Relaxed point defects in Sr2CoSi2O7 (P-421m)

Each is one defect in a periodic cell, named by the atoms that it adds and removes. Nearby atoms may have rearranged, and its site needn't be the most stable one. Unless it was free, the lattice is the bulk crystal's, which may come from another functional.

One O vacancy (Co8O55Si16Sr16), relaxed in r2SCAN+U:
95
Lattice="-8.036 -8.036 0 8.036 -8.036 0 0 24.108 10.3303" pbc="T T T"
Co 0.023 -8.056 0.012
Si -5.103 -9.159 0.268
Si 2.9 -9.193 0.296
Si 5.106 -6.953 0.255
Si -2.872 -6.941 0.28
O -3.972 -8.068 0.825
O 4.015 -8.072 0.828
O -1.508 -7.393 1.048
O -3.369 -5.582 1.04
O 4.608 -5.587 0.997
O 3.388 -2.491 1.032
O 1.571 -0.627 1.019
O -1.551 0.649 1.013
O 1.537 -8.728 1.062
O -4.656 -2.52 1.052
O -1.137 -10.967 1.313
O -6.923 -5.202 1.322
O 1.125 -5.138 1.322
O -1.11 -2.88 1.318
Sr 1.347 -2.671 2.543
Sr -1.436 2.741 2.477
Sr 2.661 -6.728 2.611
Sr -1.315 -5.328 2.552
Sr -6.684 -2.772 2.586
Sr -2.658 -1.303 2.628
Sr 5.396 -1.337 2.628
Sr 2.755 1.305 2.584
O -5.134 -1.137 3.832
O 2.911 -1.098 3.824
O -2.913 1.145 3.818
O 5.172 1.095 3.83
O -7.442 1.561 4.127
O -5.56 3.361 4.121
O -2.479 4.65 4.119
O -0.537 6.38 4.129
O -2.462 -3.302 4.162
O -0.595 -1.44 4.172
O 2.423 3.192 4.174
O 0.017 -3.962 4.328
O -0.05 3.827 4.339
Si -1.077 -2.825 4.898
Si -6.939 2.923 4.875
Si -1.082 5.031 4.878
Si 1.05 2.67 4.952
Co 0.132 0.264 5.063
Co 3.998 3.984 5.117
Co 0.019 7.996 5.134
Co -4.024 4.007 5.162
Si -2.888 1.11 5.421
Si -5.132 6.939 5.428
Si 2.93 6.909 5.433
Si -2.884 9.129 5.433
O -4.015 8.04 5.991
O 4.071 7.998 5.979
O -1.491 0.668 6.133
O -3.39 2.457 6.195
O 3.371 5.524 6.168
O -4.671 5.564 6.174
O -6.507 7.415 6.163
O 1.574 7.411 6.19
O -1.524 8.626 6.181
O -3.325 10.515 6.166
O -1.12 5.085 6.478
O 1.118 10.936 6.477
O -1.082 13.2 6.499
O 1.114 2.905 6.558
Sr 1.341 5.321 7.692
Sr -1.311 10.706 7.695
Sr 6.718 10.711 7.704
Sr 1.316 13.395 7.69
Sr -2.682 6.679 7.762
Sr -5.347 9.357 7.788
Sr 2.694 9.352 7.758
Sr -2.654 14.73 7.77
O -2.912 9.128 8.985
O -5.112 14.931 8.998
O 2.878 14.908 9.024
O -2.858 17.181 9.01
O -0.631 6.488 9.283
O 0.63 9.558 9.272
O -5.564 11.416 9.287
O 2.491 11.367 9.306
O -2.461 12.666 9.276
O 5.56 12.694 9.298
O -0.637 14.519 9.306
O 0.658 17.594 9.313
O 0.021 12.042 9.501
O -0.005 20.076 9.499
Si 1.115 10.909 10.046
Si -1.103 13.144 10.041
Si -1.105 21.199 10.046
Si 1.113 18.973 10.051
Co -4.02 12.054 10.303
Co -4.009 20.068 10.325
Co 0.003 24.098 10.328
